Relaxed crystal structures

AuO (C2/m), relaxed in r2SCAN:
{"group": "C2/m", "cell": {"a": 6.795, "b": 3.067, "c": 6.139, "beta": 93.65}, "sites": [["Au", "2a", 0, 0, 0], ["Au", "2d", 0, 0.5, 0.5], ["O", "4i", 0.0941, 0, 0.6948]]}
